Relaxed structures from a DFT study of interstitial N in Ga2O3 (C2/m); at a 3-fold site of O

They can include metastable forms, forms that only their symmetry keeps from distorting, and reference structures, such as a clean host or a free molecule. Many lattices were held, and may come from another functional. Learned potentials proposed many of the starting structures, and made any amorphous part.

A supercell with the defect (32 Ga, 1 N and 48 O atoms, charge -1), relaxed in HSE06:
81
Lattice="-7.5171 -1.5199 5.6388 -6.1283 7.5996 -0.0022 -4.7395 -7.5996 -5.6432" pbc="T T T"
O -8.842 -3.03 -5.279
Ga -6.932 -6.069 -4.588
Ga -6.947 -3.048 -4.619
O -5.022 -6.052 -4.235
O -11.179 -1.503 -4.249
Ga -4.014 -4.548 -3.961
Ga -10.186 -3.022 -3.989
Ga -10.184 0.014 -3.988
O -7.288 -1.535 -3.452
O -7.303 -7.577 -3.39
O -7.302 -4.556 -3.449
O -9.735 -6.098 -2.193
O -9.733 -3.042 -2.212
O -9.713 0.002 -2.219
O -9.666 3.037 -2.194
N -3.485 -1.521 -2.145
Ga -6.818 -4.551 -1.685
Ga -6.827 -1.518 -1.684
Ga -6.813 1.545 -1.679
Ga -12.94 -3.045 -1.626
Ga -12.938 0.001 -1.642
O -11.964 -4.575 -1.352
O -5.823 -3.033 -1.408
O -5.835 0.004 -1.405
O -11.953 1.53 -1.393
O -5.878 3.083 -1.374
O -11.952 -1.521 -1.35
Ga -10.03 -1.52 -1.054
Ga -10.116 -7.614 -1.041
Ga -10.042 -4.567 -1.045
Ga -3.933 -3.063 -0.973
Ga -3.941 0.028 -0.983
Ga -10.046 1.516 -1.049
O -8.163 -4.574 -0.426
O -14.305 -3.037 -0.361
O -8.161 -1.53 -0.423
O -14.297 -0.017 -0.371
O -8.155 1.51 -0.377
O -2.05 0.086 -0.247
O -8.173 4.486 -0.238
O -10.197 -0.013 0.343
O -10.221 -6.097 0.355
O -10.2 -3.054 0.388
O -16.355 -1.515 0.368
O -4.099 -1.514 0.438
O -4.109 1.563 0.356
O -10.24 3.019 0.37
Ga -14.464 -1.536 1.041
Ga -8.269 0.053 0.984
Ga -14.407 1.455 0.984
Ga -8.327 -3.047 1.078
Ga -8.334 3.065 1.089
Ga -8.359 6.093 1.097
O -6.398 -3.047 1.327
O -6.362 0.041 1.318
O -12.49 1.455 1.317
O -12.552 -4.57 1.367
O -12.544 -1.533 1.359
O -6.417 3.049 1.407
Ga -11.566 -3.053 1.673
Ga -5.47 -1.512 1.693
Ga -11.509 -0.04 1.664
Ga -5.411 1.548 1.676
Ga -11.597 3.013 1.662
O -8.467 -4.679 2.094
O -8.47 -1.411 2.092
O -14.797 -0.028 2.191
O -8.661 1.54 2.2
O -8.69 4.573 2.267
O -9.589 -3.044 3.447
O -11.081 0.013 3.443
O -11.103 3.039 3.424
O -11.115 6.086 3.449
Ga -8.336 -1.59 3.943
Ga -14.463 3.103 3.944
Ga -8.218 1.498 3.98
O -7.285 -0.046 4.276
O -13.34 4.557 4.28
Ga -11.481 1.541 4.583
Ga -11.476 4.558 4.582
O -9.566 1.549 5.271

A supercell with the defect (32 Ga, 1 N and 48 O atoms, charge -1), relaxed in PBEsol:
81
Lattice="-7.5171 -1.5199 5.6388 -6.1283 7.5996 -0.0022 -4.7395 -7.5996 -5.6432" pbc="T T T"
O -8.845 -3.032 -5.289
Ga -6.935 -6.068 -4.584
Ga -6.952 -3.049 -4.618
O -5.026 -6.05 -4.228
O -11.181 -1.503 -4.241
Ga -4.008 -4.547 -3.956
Ga -10.18 -3.021 -3.984
Ga -10.179 0.016 -3.984
O -7.32 -1.536 -3.455
O -7.333 -7.577 -3.392
O -7.338 -4.556 -3.45
O -9.702 -6.095 -2.19
O -9.703 -3.042 -2.208
O -9.682 0.003 -2.216
O -9.636 3.04 -2.192
N -3.479 -1.522 -2.147
Ga -6.826 -4.551 -1.689
Ga -6.835 -1.519 -1.689
Ga -6.819 1.544 -1.686
Ga -12.944 -3.045 -1.631
Ga -12.941 0.001 -1.647
O -11.96 -4.574 -1.358
O -5.822 -3.033 -1.42
O -11.947 -1.521 -1.355
O -5.836 0.003 -1.415
O -11.95 1.532 -1.399
O -5.871 3.079 -1.375
Ga -10.028 -1.52 -1.052
Ga -10.045 1.518 -1.051
Ga -10.112 -7.613 -1.044
Ga -10.041 -4.566 -1.043
Ga -3.935 -3.062 -0.973
Ga -3.944 0.025 -0.982
O -8.16 -4.572 -0.411
O -14.304 -3.038 -0.354
O -8.157 -1.53 -0.409
O -14.296 -0.02 -0.366
O -8.152 1.519 -0.368
O -2.045 0.08 -0.237
O -8.169 4.491 -0.229
O -10.223 -6.095 0.345
O -10.197 -0.012 0.333
O -4.109 1.562 0.347
O -10.205 -3.053 0.381
O -16.358 -1.516 0.357
O -4.105 -1.515 0.427
O -10.244 3.018 0.361
Ga -14.469 -1.536 1.042
Ga -8.267 0.055 0.98
Ga -14.406 1.454 0.981
Ga -8.331 -3.047 1.084
Ga -8.338 3.063 1.092
Ga -8.359 6.092 1.095
O -6.402 -3.047 1.327
O -6.361 0.044 1.319
O -12.491 1.451 1.321
O -12.56 -4.574 1.365
O -12.552 -1.53 1.357
O -6.421 3.051 1.415
Ga -11.572 -3.054 1.672
Ga -5.468 -1.512 1.698
Ga -11.5 -0.043 1.669
Ga -5.404 1.551 1.681
Ga -11.595 3.012 1.666
O -8.484 -4.685 2.097
O -8.487 -1.406 2.094
O -14.831 -0.027 2.188
O -8.691 1.537 2.198
O -8.721 4.573 2.265
O -9.579 -3.044 3.447
O -11.049 0.008 3.446
O -11.073 3.038 3.424
O -11.085 6.086 3.451
Ga -8.334 -1.584 3.947
Ga -14.46 3.096 3.949
Ga -8.222 1.5 3.977
O -7.279 -0.042 4.275
O -13.337 4.557 4.275
Ga -11.476 1.538 4.58
Ga -11.472 4.557 4.58
O -9.565 1.545 5.279

A supercell with the defect (32 Ga, 1 N and 48 O atoms, charge -1), relaxed in RPBE:
81
Lattice="-7.5171 -1.5199 5.6388 -6.1283 7.5996 -0.0022 -4.7395 -7.5996 -5.6432" pbc="T T T"
O -8.855 -3.033 -5.301
Ga -6.943 -6.066 -4.575
Ga -6.964 -3.051 -4.61
O -5.033 -6.047 -4.21
O -11.189 -1.501 -4.225
Ga -3.995 -4.546 -3.952
Ga -10.174 -3.02 -3.98
Ga -10.173 0.017 -3.981
O -7.382 -7.576 -3.387
O -7.393 -4.557 -3.443
O -7.367 -1.537 -3.448
O -9.652 -6.094 -2.194
O -9.654 -3.042 -2.212
N -3.496 -1.522 -2.152
O -9.631 0.005 -2.223
O -9.582 3.047 -2.196
Ga -6.836 -4.553 -1.692
Ga -6.839 -1.52 -1.691
Ga -12.942 -0.001 -1.653
Ga -6.827 1.549 -1.694
Ga -12.949 -3.045 -1.635
O -11.951 -4.573 -1.371
O -5.82 -3.037 -1.435
O -11.936 -1.523 -1.37
O -5.835 0.008 -1.429
O -11.942 1.532 -1.414
O -5.858 3.076 -1.382
Ga -10.099 -7.612 -1.053
Ga -10.015 -1.519 -1.059
Ga -10.035 1.521 -1.061
Ga -10.032 -4.565 -1.046
Ga -3.934 -3.061 -0.976
Ga -3.943 0.024 -0.986
O -8.149 -4.571 -0.394
O -8.145 -1.532 -0.394
O -14.287 -0.026 -0.361
O -8.142 1.531 -0.357
O -14.294 -3.04 -0.343
O -2.034 0.075 -0.227
O -8.159 4.497 -0.217
O -10.23 -6.094 0.334
O -16.368 -1.518 0.345
O -10.203 -0.011 0.318
O -4.117 1.562 0.334
O -10.216 -3.052 0.378
O -4.118 -1.515 0.415
O -10.255 3.018 0.35
Ga -14.48 -1.537 1.05
Ga -8.269 0.06 0.98
Ga -14.408 1.449 0.981
Ga -8.344 -3.047 1.101
Ga -8.35 3.063 1.103
Ga -8.37 6.093 1.101
O -6.41 -3.048 1.333
O -6.364 0.05 1.327
O -12.492 1.443 1.332
O -12.572 -4.582 1.369
O -12.561 -1.524 1.36
O -6.43 3.052 1.433
Ga -11.583 -3.055 1.67
Ga -5.467 -1.512 1.702
Ga -11.483 -0.048 1.673
Ga -5.392 1.556 1.686
Ga -11.594 3.01 1.669
O -8.509 -4.698 2.104
O -8.517 -1.392 2.101
O -14.882 -0.027 2.19
O -8.74 1.536 2.205
O -8.772 4.574 2.271
O -9.587 -3.044 3.433
O -10.993 0 3.442
O -11.027 3.036 3.417
O -11.04 6.085 3.444
Ga -8.335 -1.577 3.951
Ga -8.226 1.5 3.974
Ga -14.46 3.09 3.955
O -7.266 -0.039 4.27
O -13.328 4.558 4.264
Ga -11.462 1.534 4.57
Ga -11.462 4.556 4.573
O -9.554 1.541 5.29

A supercell with the defect (32 Ga, 1 N and 48 O atoms, charge -1), relaxed in r2SCAN:
81
Lattice="-7.5171 -1.5199 5.6388 -6.1283 7.5996 -0.0022 -4.7395 -7.5996 -5.6432" pbc="T T T"
O -8.844 -3.031 -5.285
Ga -6.936 -6.068 -4.585
Ga -6.95 -3.05 -4.619
O -5.028 -6.05 -4.23
O -11.184 -1.503 -4.245
Ga -4.009 -4.547 -3.959
Ga -10.183 -3.022 -3.987
Ga -10.182 0.015 -3.987
O -7.304 -1.536 -3.453
O -7.32 -7.578 -3.391
O -7.323 -4.556 -3.448
O -9.715 -6.097 -2.19
O -9.716 -3.042 -2.21
O -9.696 0.003 -2.219
O -9.649 3.04 -2.192
N -3.496 -1.52 -2.146
Ga -6.821 -4.551 -1.686
Ga -6.829 -1.517 -1.686
Ga -6.817 1.548 -1.683
Ga -12.942 -3.046 -1.627
Ga -12.939 0 -1.645
O -11.958 -4.575 -1.355
O -5.82 -3.033 -1.412
O -11.946 -1.521 -1.353
O -5.833 0.007 -1.409
O -11.948 1.531 -1.397
O -5.872 3.085 -1.375
Ga -10.027 -1.519 -1.052
Ga -10.044 1.517 -1.05
Ga -10.11 -7.615 -1.042
Ga -10.04 -4.567 -1.043
Ga -3.934 -3.063 -0.97
Ga -3.942 0.03 -0.98
O -8.16 -4.573 -0.417
O -14.304 -3.039 -0.356
O -8.157 -1.53 -0.415
O -14.296 -0.02 -0.368
O -8.153 1.516 -0.372
O -2.047 0.084 -0.241
O -8.172 4.488 -0.232
O -10.222 -6.097 0.348
O -10.196 -0.012 0.336
O -10.202 -3.053 0.383
O -16.357 -1.517 0.361
O -4.102 -1.515 0.431
O -4.11 1.565 0.351
O -10.244 3.017 0.365
Ga -14.469 -1.537 1.04
Ga -8.268 0.055 0.981
Ga -14.409 1.454 0.982
Ga -8.329 -3.047 1.079
Ga -8.338 3.063 1.091
Ga -8.361 6.091 1.095
O -6.402 -3.048 1.327
O -6.363 0.043 1.318
O -12.493 1.45 1.319
O -12.559 -4.573 1.364
O -12.551 -1.531 1.355
O -6.422 3.05 1.413
Ga -11.569 -3.053 1.67
Ga -5.468 -1.513 1.694
Ga -11.503 -0.043 1.665
Ga -5.405 1.55 1.68
Ga -11.597 3.01 1.664
O -8.477 -4.683 2.096
O -8.48 -1.407 2.093
O -14.817 -0.028 2.189
O -8.677 1.537 2.2
O -8.708 4.572 2.266
O -9.583 -3.043 3.447
O -11.063 0.011 3.444
O -11.086 3.039 3.424
O -11.096 6.085 3.45
Ga -8.338 -1.586 3.944
Ga -14.465 3.101 3.947
Ga -8.219 1.498 3.98
O -7.277 -0.046 4.276
O -13.336 4.558 4.277
Ga -11.476 1.541 4.582
Ga -11.472 4.557 4.583
O -9.565 1.547 5.276
